Relaxed crystal structures

MoRhP (Pnma), relaxed in r2SCAN+rVV10:
{"group": "Pnma", "cell": {"a": 5.927, "b": 3.909, "c": 6.967}, "sites": [["Mo", "4c", 0.0329, 0.25, 0.1646], ["Rh", "4c", 0.1376, 0.25, 0.5722], ["P", "4c", 0.2484, 0.25, 0.8851]]}

NbVP (Pnma), relaxed in r2SCAN+rVV10:
{"group": "Pnma", "cell": {"a": 6.379, "b": 3.395, "c": 7.678}, "sites": [["Nb", "4c", 0.0391, 0.25, 0.1679], ["V", "4c", 0.136, 0.25, 0.5574], ["P", "4c", 0.2603, 0.25, 0.8606]]}

HfFeP (Pnma), relaxed in r2SCAN+rVV10:
{"group": "Pnma", "cell": {"a": 6.321, "b": 3.545, "c": 7.452}, "sites": [["Hf", "4c", 0.0317, 0.25, 0.1734], ["Fe", "4c", 0.1336, 0.25, 0.5643], ["P", "4c", 0.2679, 0.25, 0.8747]]}

HfFeP (Pnma), no spin, relaxed in r2SCAN+rVV10:
{"group": "Pnma", "cell": {"a": 6.2, "b": 3.708, "c": 6.951}, "sites": [["Hf", "4c", 0.0152, 0.25, 0.1857], ["Fe", "4c", 0.1473, 0.25, 0.5624], ["P", "4c", 0.2815, 0.25, 0.8867]]}

ZrRhP (Pnma), relaxed in r2SCAN+rVV10:
{"group": "Pnma", "cell": {"a": 6.497, "b": 3.791, "c": 7.392}, "sites": [["Zr", "4c", 0.0267, 0.25, 0.1806], ["Rh", "4c", 0.1435, 0.25, 0.5626], ["P", "4c", 0.2606, 0.25, 0.8779]]}

TiP2 (Pnma), relaxed in r2SCAN+rVV10:
{"group": "Pnma", "cell": {"a": 6.143, "b": 3.342, "c": 8.251}, "sites": [["Ti", "4c", 0.2332, 0.25, 0.1662], ["P", "4c", 0.088, 0.25, 0.8626], ["P", "4c", 0.1211, 0.25, 0.46]]}

ZrVP (Pnma), relaxed in r2SCAN+rVV10:
{"group": "Pnma", "cell": {"a": 6.596, "b": 3.505, "c": 7.879}, "sites": [["Zr", "4c", 0.0406, 0.25, 0.1691], ["V", "4c", 0.1283, 0.25, 0.5571], ["P", "4c", 0.2611, 0.25, 0.8633]]}

TiNbP (Pnma), no spin, relaxed in r2SCAN+rVV10:
{"group": "Pnma", "cell": {"a": 6.466, "b": 3.456, "c": 7.995}, "sites": [["Nb", "4c", 0.0356, 0.25, 0.1734], ["Ti", "4c", 0.1423, 0.25, 0.5626], ["P", "4c", 0.2592, 0.25, 0.8619]]}

NbRhP (Pnma), relaxed in r2SCAN+rVV10:
{"group": "Pnma", "cell": {"a": 6.33, "b": 3.737, "c": 7.143}, "sites": [["Nb", "4c", 0.0303, 0.25, 0.1669], ["Rh", "4c", 0.148, 0.25, 0.5613], ["P", "4c", 0.2651, 0.25, 0.874]]}

ZrRuP (Pnma), relaxed in r2SCAN+rVV10:
{"group": "Pnma", "cell": {"a": 6.435, "b": 3.871, "c": 7.301}, "sites": [["Zr", "4c", 0.0213, 0.25, 0.1819], ["Ru", "4c", 0.1506, 0.25, 0.5609], ["P", "4c", 0.2757, 0.25, 0.8795]]}

V2P (Pnma), relaxed in r2SCAN+rVV10:
{"group": "Pnma", "cell": {"a": 6.116, "b": 3.256, "c": 7.513}, "sites": [["V", "4c", 0.0426, 0.25, 0.1679], ["V", "4c", 0.1392, 0.25, 0.5585], ["P", "4c", 0.2508, 0.25, 0.8581]]}

MoRuP (Pnma), relaxed in r2SCAN+rVV10:
{"group": "Pnma", "cell": {"a": 6.087, "b": 3.81, "c": 6.933}, "sites": [["Mo", "4c", 0.0263, 0.25, 0.168], ["Ru", "4c", 0.1419, 0.25, 0.5672], ["P", "4c", 0.2601, 0.25, 0.8817]]}

MoRuP (Pnma), no spin, relaxed in r2SCAN+rVV10:
{"group": "Pnma", "cell": {"a": 5.986, "b": 3.865, "c": 6.927}, "sites": [["Mo", "4c", 0.0254, 0.25, 0.1704], ["Ru", "4c", 0.14, 0.25, 0.5688], ["P", "4c", 0.2545, 0.25, 0.884]]}

TaRuP (Pnma), relaxed in r2SCAN+rVV10:
{"group": "Pnma", "cell": {"a": 6.285, "b": 3.703, "c": 7.148}, "sites": [["Ta", "4c", 0.0245, 0.25, 0.1719], ["Ru", "4c", 0.1451, 0.25, 0.5635], ["P", "4c", 0.2676, 0.25, 0.8752]]}

TaRhP (Pnma), relaxed in r2SCAN+rVV10:
{"group": "Pnma", "cell": {"a": 6.293, "b": 3.725, "c": 7.147}, "sites": [["Ta", "4c", 0.0301, 0.25, 0.166], ["Rh", "4c", 0.1493, 0.25, 0.563], ["P", "4c", 0.2647, 0.25, 0.8731]]}

NbRuP (Pnma), relaxed in r2SCAN+rVV10:
{"group": "Pnma", "cell": {"a": 6.328, "b": 3.711, "c": 7.153}, "sites": [["Nb", "4c", 0.0241, 0.25, 0.1721], ["Ru", "4c", 0.1448, 0.25, 0.5625], ["P", "4c", 0.2698, 0.25, 0.8757]]}
